Relaxed structures from a DFT study of Bi on Si's site at the coherent twin boundary on (111) in SiC (F-43m)

They can include metastable forms and reference structures, such as a clean host or a free molecule. Learned potentials proposed many of the starting structures, and made any amorphous part.

A guest at one site (BiC168Si167, charge +1), relaxed in r2SCAN:
336
Lattice="9.2414 -5.3355 0 0 10.671 0 0 0 35.2273" pbc="T T T"
C 4.621 -2.668 1.87
C 7.702 -2.668 1.87
C 0 0 1.872
C 3.081 0 1.872
C 6.162 0 1.872
C 1.541 2.667 1.872
C 4.621 2.667 1.872
C 7.701 2.667 1.87
C 0.001 5.335 1.87
C 3.081 5.335 1.872
C 6.161 5.335 1.87
C 1.541 8.003 1.87
Si 6.161 -3.557 2.489
Si 1.541 -0.889 2.492
Si 4.621 -0.889 2.492
Si 7.702 -0.89 2.491
Si 0.001 1.778 2.492
Si 3.081 1.778 2.493
Si 6.161 1.778 2.492
Si 1.541 4.446 2.492
Si 4.621 4.446 2.492
Si 7.701 4.446 2.491
Si 0.001 7.114 2.489
Si 3.081 7.114 2.491
C 6.161 -3.557 4.378
C 1.54 -0.89 4.385
C 4.622 -0.89 4.385
C 7.702 -0.89 4.383
C 0 1.778 4.385
C 3.081 1.778 4.387
C 6.162 1.778 4.385
C 1.541 4.446 4.385
C 4.621 4.446 4.385
C 7.701 4.446 4.383
C 0.001 7.114 4.378
C 3.081 7.115 4.383
Si 3.081 -1.779 5.003
Si 6.163 -1.781 5
Si 1.54 0.889 5.004
Si 4.622 0.889 5.004
Si 7.704 0.889 5
Si 0.001 3.557 5.003
Si 3.081 3.558 5.004
Si 6.161 3.557 5.003
Si 1.539 6.227 5
Si 4.623 6.227 5
Si 7.699 6.225 5
Si -0.001 8.89 5
C 3.081 -1.778 6.898
C 6.164 -1.783 6.891
C 1.538 0.887 6.899
C 4.624 0.887 6.899
C 7.707 0.889 6.891
C 0.001 3.557 6.898
C 3.081 3.56 6.899
C 6.161 3.557 6.898
C 9.239 3.552 6.891
C 1.538 6.229 6.891
C 4.624 6.229 6.891
C 7.696 6.224 6.891
Si 4.623 -2.665 7.52
Si 7.703 -2.671 7.52
Si 3.081 -0.002 7.518
Si 6.174 -0.008 7.506
Si 1.539 2.668 7.518
Si 4.623 2.668 7.518
Si 7.7 2.664 7.52
Si 0.004 5.336 7.52
Si 6.158 5.336 7.52
Si 9.229 5.328 7.506
Si 3.081 5.35 7.506
Si 1.539 8.006 7.52
C 4.624 -2.66 9.422
C 7.707 -2.675 9.422
C 3.081 0.002 9.426
C 6.189 -0.016 9.395
C 1.542 2.667 9.426
C 4.62 2.667 9.426
C 7.696 2.661 9.422
C 0.009 5.334 9.422
C 6.153 5.334 9.422
C 9.215 5.32 9.395
C 3.081 5.367 9.395
C 1.538 8.011 9.422
Si 3.081 -1.779 10.045
Si 6.172 -1.786 10.041
Si 1.503 0.867 9.984
Si 4.659 0.867 9.984
Si 7.713 0.884 10.041
Si 9.232 3.549 10.041
Si 0 3.557 10.045
Si 3.081 3.6 9.984
Si 6.162 3.557 10.045
Si 1.54 6.237 10.041
Si 4.623 6.237 10.041
Si 7.69 6.219 10.041
C 3.081 -1.769 11.942
C 6.19 -1.801 11.938
C 1.337 0.772 11.856
C 4.825 0.772 11.856
C 7.736 0.876 11.938
C 9.214 3.534 11.938
C 0.009 3.552 11.942
C 6.153 3.552 11.942
C 3.081 3.792 11.856
C 7.668 6.211 11.938
C 1.535 6.26 11.938
C 4.627 6.26 11.938
Si 6.161 -3.557 12.576
Si 9.171 -3.559 12.575
Si 4.659 -0.95 12.575
Si 7.71 -0.894 12.578
Bi 3.081 1.778 12.578
Si 6.233 1.776 12.575
Si 7.694 4.442 12.578
Si 1.507 4.509 12.575
Si 4.655 4.509 12.575
Si 0.001 7.114 12.576
Si 3.081 7.123 12.578
Si 1.503 9.721 12.575
C 6.161 -3.557 14.465
C 1.541 -0.888 14.464
C 4.621 -0.888 14.464
C 7.702 -0.889 14.465
C 0.002 1.778 14.464
C 6.16 1.778 14.464
C 1.541 4.445 14.464
C 4.621 4.445 14.464
C 7.702 4.446 14.465
C 0.001 7.114 14.465
C 3.081 7.114 14.465
C 3.081 1.778 14.72
Si 7.697 -2.665 15.105
Si 6.164 -0.001 15.104
Si 9.237 0.003 15.105
Si 7.706 2.67 15.105
Si 3.081 5.338 15.104
Si 6.166 5.338 15.105
Si 9.24 5.334 15.104
Si 1.541 7.998 15.105
Si 4.621 7.998 15.105
Si 3.081 -0.045 15.164
Si 1.502 2.69 15.164
Si 4.66 2.69 15.164
C 7.7 -2.666 16.987
C 0.002 0 16.986
C 3.081 -0.018 17.024
C 6.16 0.001 16.986
C 9.24 0 16.987
C 1.525 2.676 17.024
C 4.637 2.676 17.024
C 7.703 2.669 16.987
C 3.081 5.334 16.986
C 6.164 5.336 16.987
C 1.542 8.001 16.987
C 4.62 8.001 16.987
Si 7.703 -4.444 17.623
Si 6.159 -1.779 17.623
Si 9.23 -1.772 17.641
Si 1.536 0.886 17.637
Si 4.626 0.886 17.637
Si 7.701 0.891 17.623
Si 3.081 3.562 17.637
Si 6.174 3.564 17.641
Si 1.539 6.223 17.623
Si 4.622 6.223 17.623
Si 0.003 8.892 17.623
Si 3.081 8.878 17.641
C 7.703 -4.446 19.503
C 6.16 -1.778 19.503
C 9.236 -1.775 19.515
C 1.539 0.888 19.512
C 4.623 0.888 19.512
C 7.701 0.89 19.503
C 3.081 3.558 19.512
C 6.168 3.56 19.515
C 1.541 6.223 19.503
C 4.622 6.223 19.503
C 0.002 8.893 19.503
C 3.081 8.885 19.515
Si 6.162 -3.557 20.136
Si 9.24 -3.556 20.142
Si 4.621 -0.892 20.142
Si 7.698 -0.887 20.142
Si 3.081 1.778 20.142
Si 6.163 1.779 20.142
Si 1.539 4.447 20.142
Si 4.623 4.447 20.142
Si 7.706 4.448 20.142
Si 0.001 7.114 20.136
Si 3.081 7.109 20.142
Si 1.541 9.779 20.142
C 6.162 -3.557 22.017
C 1.541 -0.89 22.02
C 4.621 -0.89 22.02
C 7.7 -0.888 22.02
C 0 1.779 22.02
C 3.081 1.778 22.02
C 6.162 1.779 22.02
C 1.54 4.446 22.02
C 4.622 4.446 22.02
C 7.704 4.447 22.02
C 0.001 7.114 22.017
C 3.081 7.111 22.02
Si 4.621 -2.669 22.65
Si 7.701 -2.667 22.65
Si 7.703 2.668 22.65
Si 0 5.336 22.65
Si 6.163 5.336 22.65
Si 1.541 8.002 22.65
Si 0.002 0 22.652
Si 3.081 -0.001 22.651
Si 6.161 0 22.652
Si 1.541 2.668 22.651
Si 4.622 2.668 22.651
Si 3.081 5.334 22.652
C 4.621 -2.669 24.53
C 7.701 -2.668 24.53
C 0.001 0 24.531
C 3.081 0 24.531
C 6.161 0 24.531
C 1.541 2.667 24.531
C 4.622 2.667 24.531
C 7.702 2.668 24.53
C 0 5.335 24.53
C 3.081 5.335 24.531
C 6.162 5.335 24.53
C 1.541 8.002 24.53
Si 7.702 -4.446 25.165
Si 3.081 -1.779 25.164
Si 6.161 -1.779 25.165
Si 1.541 0.889 25.165
Si 4.621 0.889 25.165
Si 7.702 0.889 25.165
Si 0 3.557 25.164
Si 3.081 3.556 25.165
Si 6.162 3.557 25.164
Si 1.541 6.224 25.165
Si 4.622 6.224 25.165
Si 0.001 8.892 25.165
C 7.702 -4.447 27.052
C 3.081 -1.779 27.052
C 6.162 -1.779 27.052
C 1.541 0.889 27.053
C 4.621 0.889 27.053
C 7.702 0.889 27.052
C 0.001 3.557 27.052
C 3.081 3.557 27.053
C 6.162 3.557 27.052
C 1.541 6.224 27.052
C 4.621 6.224 27.052
C 0.001 8.892 27.052
Si 4.621 -2.668 27.678
Si 7.702 -2.668 27.678
Si 0.001 0 27.678
Si 3.081 0 27.678
Si 6.162 0 27.678
Si 1.541 2.667 27.678
Si 4.621 2.667 27.678
Si 7.702 2.667 27.678
Si 0.001 5.335 27.678
Si 3.081 5.335 27.678
Si 6.162 5.335 27.678
Si 1.541 8.003 27.678
C 4.621 -2.668 29.562
C 7.702 -2.668 29.562
C 0.001 0 29.562
C 3.081 0 29.562
C 6.162 0 29.562
C 1.541 2.667 29.562
C 4.621 2.667 29.562
C 7.702 2.667 29.562
C 0.001 5.335 29.562
C 3.081 5.335 29.562
C 6.162 5.335 29.562
C 1.541 8.003 29.562
Si 6.162 -3.557 30.188
Si 1.541 -0.89 30.188
Si 4.621 -0.89 30.188
Si 7.702 -0.89 30.188
Si 0.001 1.778 30.188
Si 3.081 1.778 30.188
Si 6.162 1.778 30.188
Si 1.541 4.446 30.188
Si 4.621 4.446 30.188
Si 7.702 4.446 30.188
Si 0.001 7.114 30.188
Si 3.081 7.114 30.188
C 6.161 -3.557 32.074
C 1.541 -0.889 32.074
C 4.621 -0.889 32.074
C 7.702 -0.89 32.074
C 0.001 1.778 32.074
C 3.081 1.778 32.075
C 6.161 1.778 32.074
C 1.541 4.446 32.074
C 4.621 4.446 32.074
C 7.702 4.446 32.074
C 0.001 7.114 32.074
C 3.081 7.114 32.074
Si 7.702 -4.447 32.698
Si 3.081 -1.779 32.698
Si 6.162 -1.779 32.698
Si 1.541 0.889 32.699
Si 4.621 0.889 32.699
Si 7.702 0.889 32.698
Si 0.001 3.557 32.698
Si 3.081 3.557 32.699
Si 6.161 3.557 32.698
Si 1.541 6.225 32.698
Si 4.621 6.225 32.698
Si 0 8.892 32.698
C 7.702 -4.447 34.586
C 3.081 -1.778 34.586
C 6.162 -1.779 34.586
C 1.541 0.889 34.587
C 4.621 0.889 34.587
C 7.702 0.889 34.586
C 0.001 3.557 34.586
C 3.081 3.557 34.587
C 6.161 3.557 34.586
C 1.541 6.225 34.586
C 4.621 6.225 34.586
C 0 8.892 34.586
Si 4.621 -2.668 35.208
Si 7.702 -2.668 35.208
Si 0.001 0 35.209
Si 3.081 0 35.209
Si 6.162 0 35.209
Si 1.541 2.667 35.209
Si 4.621 2.667 35.209
Si 7.701 2.667 35.208
Si 0.001 5.335 35.208
Si 3.081 5.335 35.209
Si 6.161 5.335 35.208
Si 1.541 8.003 35.208

A guest at one site (BiC168Si167, charge +1), relaxed in r2SCAN:
336
Lattice="9.2414 -5.3355 0 0 10.671 0 0 0 35.2273" pbc="T T T"
C 4.621 -2.668 1.874
C 7.702 -2.668 1.874
C 0.001 0 1.875
C 3.081 0 1.874
C 6.161 0 1.874
C 1.541 2.667 1.874
C 4.621 2.667 1.874
C 7.702 2.667 1.874
C 0.001 5.335 1.874
C 3.081 5.335 1.874
C 6.161 5.335 1.874
C 1.541 8.003 1.874
Si 6.162 -3.557 2.497
Si 1.541 -0.89 2.497
Si 4.621 -0.89 2.496
Si 7.702 -0.889 2.496
Si 0.001 1.778 2.497
Si 3.081 1.778 2.497
Si 6.161 1.778 2.496
Si 1.541 4.446 2.496
Si 4.621 4.446 2.496
Si 7.702 4.446 2.497
Si 0.001 7.114 2.497
Si 3.081 7.114 2.496
C 6.162 -3.557 4.387
C 1.541 -0.89 4.387
C 4.621 -0.89 4.386
C 7.702 -0.889 4.386
C 0.001 1.778 4.387
C 3.081 1.778 4.387
C 6.161 1.778 4.386
C 1.541 4.446 4.386
C 4.621 4.446 4.386
C 7.702 4.446 4.387
C 0.001 7.114 4.387
C 3.081 7.114 4.386
Si 7.702 -4.447 5.007
Si 3.082 -1.779 5.007
Si 6.162 -1.778 5.006
Si 1.541 0.889 5.007
Si 4.621 0.888 5.006
Si 7.701 0.889 5.006
Si 0.001 3.557 5.007
Si 3.081 3.557 5.006
Si 6.161 3.556 5.007
Si 1.541 6.225 5.006
Si 4.621 6.224 5.006
Si 0.001 8.892 5.007
C 7.702 -4.447 6.898
C 3.082 -1.78 6.898
C 6.163 -1.778 6.897
C 1.541 0.889 6.898
C 4.621 0.888 6.897
C 7.701 0.89 6.897
C 0.001 3.558 6.898
C 3.08 3.557 6.897
C 6.16 3.556 6.898
C 1.542 6.225 6.897
C 4.621 6.223 6.897
C 0.001 8.892 6.898
Si 4.625 -2.67 7.519
Si 7.702 -2.668 7.521
Si 0.001 0 7.521
Si 3.081 -0.001 7.521
Si 6.162 0 7.523
Si 1.541 2.668 7.521
Si 4.618 2.665 7.519
Si 7.701 2.667 7.521
Si 0.001 5.339 7.519
Si 3.081 5.335 7.523
Si 6.161 5.335 7.521
Si 1.541 8.003 7.521
C 4.63 -2.673 9.414
C 7.704 -2.667 9.419
C 0.001 0 9.421
C 3.081 -0.003 9.419
C 6.162 0 9.423
C 1.539 2.668 9.419
C 4.613 2.663 9.414
C 7.7 2.669 9.419
C 0.001 5.345 9.414
C 3.081 5.335 9.423
C 6.162 5.333 9.42
C 1.543 8.004 9.419
Si 7.701 -4.446 10.033
Si 3.093 -1.786 10.023
Si 6.165 -1.78 10.039
Si 1.541 0.889 10.033
Si 4.619 0.887 10.039
Si 7.701 0.892 10.039
Si 6.149 3.55 10.023
Si 0.001 3.571 10.023
Si 3.078 3.556 10.039
Si 1.542 6.228 10.039
Si 4.624 6.222 10.039
Si 0.001 8.892 10.033
C 7.704 -4.448 11.937
C 3.107 -1.794 11.908
C 6.169 -1.781 11.935
C 1.539 0.888 11.937
C 4.616 0.883 11.935
C 7.7 0.897 11.935
C 6.136 3.542 11.908
C 0.001 3.587 11.908
C 3.074 3.555 11.935
C 1.543 6.232 11.935
C 4.627 6.219 11.935
C 0.001 8.894 11.937
Si 1.578 -0.911 12.501
Si 0.001 1.821 12.501
Si 7.664 4.424 12.501
Si 6.162 -3.557 12.56
Si 4.632 -0.894 12.556
Si 7.701 -0.878 12.556
Si 3.081 1.778 12.56
Si 6.152 1.771 12.556
Si 4.61 4.441 12.556
Si 1.542 4.458 12.556
Si 0.001 7.114 12.56
Si 3.091 7.107 12.556
C 1.745 -1.007 14.373
C 0.001 2.014 14.373
C 7.498 4.328 14.373
C 6.17 -3.562 14.458
C 4.655 -0.902 14.453
C 7.696 -0.854 14.453
C 3.073 1.773 14.458
C 6.133 1.756 14.453
C 4.588 4.433 14.453
C 1.547 4.482 14.453
C 0.001 7.124 14.458
C 3.109 7.091 14.453
Si 4.629 -2.672 15.093
Si 7.668 -2.605 15.09
Bi 0.001 0 15.093
Si 3.153 -0.002 15.09
Si 6.162 0 15.091
Si 7.664 2.607 15.09
Si 1.575 2.731 15.09
Si 4.613 2.663 15.093
Si 0.001 5.344 15.093
Si 3.081 5.335 15.091
Si 6.09 5.333 15.09
Si 1.579 7.942 15.09
C 4.621 -2.668 16.98
C 7.702 -2.669 16.979
C 3.08 0 16.979
C 6.162 0 16.981
C 1.54 2.666 16.979
C 4.621 2.668 16.98
C 7.703 2.669 16.979
C 0.001 5.335 16.98
C 3.081 5.335 16.981
C 6.163 5.335 16.979
C 1.54 8.004 16.979
C 0.001 0 17.235
Si 3.083 -1.78 17.62
Si 6.157 -1.776 17.621
Si 4.626 0.892 17.621
Si 7.702 0.884 17.621
Si 0.001 3.56 17.62
Si 3.086 3.56 17.621
Si 6.159 3.556 17.62
Si 1.541 6.219 17.621
Si 4.616 6.227 17.621
Si 7.663 -4.424 17.679
Si 1.579 0.911 17.679
Si 0.001 8.848 17.679
C 7.686 -4.438 19.54
C 3.08 -1.778 19.501
C 6.159 -1.778 19.502
C 1.556 0.898 19.54
C 4.623 0.891 19.502
C 7.703 0.887 19.502
C 0.001 3.556 19.501
C 3.083 3.557 19.502
C 6.163 3.558 19.501
C 1.54 6.223 19.502
C 4.62 6.226 19.502
C 0.001 8.875 19.54
Si 4.62 -0.887 20.138
Si 7.7 -0.891 20.138
Si 6.164 1.778 20.138
Si 1.542 4.444 20.138
Si 4.622 4.448 20.138
Si 3.079 7.114 20.138
Si 6.149 -3.55 20.156
Si 1.546 -0.892 20.152
Si 0.001 1.784 20.152
Si 3.093 1.785 20.156
Si 7.697 4.443 20.152
Si 0.001 7.1 20.156
C 6.155 -3.554 22.03
C 1.542 -0.89 22.027
C 4.62 -0.888 22.018
C 7.701 -0.891 22.018
C 0.001 1.78 22.027
C 3.087 1.782 22.03
C 6.163 1.779 22.018
C 1.541 4.445 22.018
C 4.622 4.447 22.018
C 7.7 4.445 22.027
C 0.001 7.107 22.03
C 3.08 7.114 22.018
Si 4.617 -2.665 22.657
Si 7.7 -2.667 22.657
Si 0.001 0 22.657
Si 3.083 0.001 22.657
Si 6.162 0 22.651
Si 1.543 2.669 22.657
Si 4.625 2.67 22.657
Si 7.702 2.665 22.657
Si 0.001 5.331 22.657
Si 3.081 5.335 22.651
Si 6.16 5.337 22.657
Si 1.541 8.001 22.657
C 4.619 -2.667 24.535
C 7.701 -2.667 24.535
C 0.001 0 24.535
C 3.082 0 24.535
C 6.161 0 24.531
C 1.541 2.668 24.535
C 4.624 2.669 24.535
C 7.702 2.667 24.535
C 0.001 5.333 24.535
C 3.081 5.335 24.531
C 6.161 5.336 24.535
C 1.541 8.002 24.535
Si 7.701 -4.446 25.17
Si 3.08 -1.778 25.171
Si 6.161 -1.778 25.169
Si 1.541 0.889 25.17
Si 4.622 0.89 25.169
Si 7.702 0.888 25.169
Si 0.001 3.556 25.171
Si 3.082 3.557 25.169
Si 6.162 3.557 25.171
Si 1.541 6.224 25.169
Si 4.62 6.225 25.169
Si 0.001 8.892 25.17
C 7.702 -4.446 27.056
C 3.081 -1.778 27.057
C 6.161 -1.778 27.056
C 1.541 0.889 27.056
C 4.622 0.889 27.056
C 7.702 0.889 27.056
C 0.001 3.556 27.057
C 3.081 3.557 27.056
C 6.162 3.557 27.057
C 1.541 6.224 27.056
C 4.621 6.225 27.056
C 0.001 8.892 27.056
Si 4.621 -2.668 27.684
Si 7.701 -2.668 27.684
Si 0.001 0 27.684
Si 3.081 0 27.684
Si 6.161 0 27.684
Si 1.541 2.668 27.684
Si 4.622 2.668 27.684
Si 7.702 2.667 27.684
Si 0.001 5.335 27.684
Si 3.081 5.335 27.684
Si 6.161 5.336 27.684
Si 1.541 8.003 27.684
C 4.621 -2.668 29.566
C 7.702 -2.668 29.566
C 0.001 0 29.566
C 3.081 0 29.566
C 6.161 0 29.566
C 1.541 2.668 29.566
C 4.621 2.668 29.566
C 7.702 2.667 29.566
C 0.001 5.335 29.566
C 3.081 5.335 29.566
C 6.161 5.335 29.566
C 1.541 8.003 29.566
Si 6.161 -3.557 30.194
Si 1.541 -0.889 30.193
Si 4.621 -0.889 30.194
Si 7.702 -0.889 30.194
Si 0.001 1.778 30.193
Si 3.081 1.778 30.194
Si 6.161 1.778 30.194
Si 1.541 4.446 30.194
Si 4.621 4.446 30.194
Si 7.702 4.446 30.193
Si 0.001 7.114 30.194
Si 3.081 7.114 30.194
C 6.161 -3.557 32.078
C 1.541 -0.89 32.078
C 4.621 -0.89 32.078
C 7.702 -0.889 32.078
C 0.001 1.778 32.078
C 3.081 1.778 32.078
C 6.161 1.778 32.078
C 1.541 4.446 32.078
C 4.621 4.446 32.078
C 7.702 4.446 32.078
C 0.001 7.114 32.078
C 3.081 7.114 32.078
Si 7.702 -4.447 32.704
Si 3.081 -1.779 32.704
Si 6.161 -1.779 32.704
Si 1.541 0.889 32.704
Si 4.621 0.889 32.704
Si 7.702 0.889 32.704
Si 0.001 3.557 32.704
Si 3.081 3.557 32.704
Si 6.161 3.557 32.704
Si 1.541 6.225 32.704
Si 4.621 6.224 32.704
Si 0.001 8.892 32.704
C 7.702 -4.447 34.59
C 3.081 -1.779 34.59
C 6.162 -1.779 34.59
C 1.541 0.889 34.59
C 4.621 0.889 34.59
C 7.702 0.889 34.59
C 0.001 3.557 34.59
C 3.081 3.557 34.59
C 6.161 3.557 34.59
C 1.541 6.225 34.59
C 4.621 6.224 34.59
C 0.001 8.892 34.59
Si 4.621 -2.668 35.213
Si 7.702 -2.668 35.214
Si 0.001 0 35.214
Si 3.081 0 35.214
Si 6.161 0 35.214
Si 1.541 2.667 35.214
Si 4.621 2.667 35.213
Si 7.702 2.667 35.214
Si 0.001 5.335 35.213
Si 3.081 5.335 35.214
Si 6.161 5.335 35.214
Si 1.541 8.003 35.214
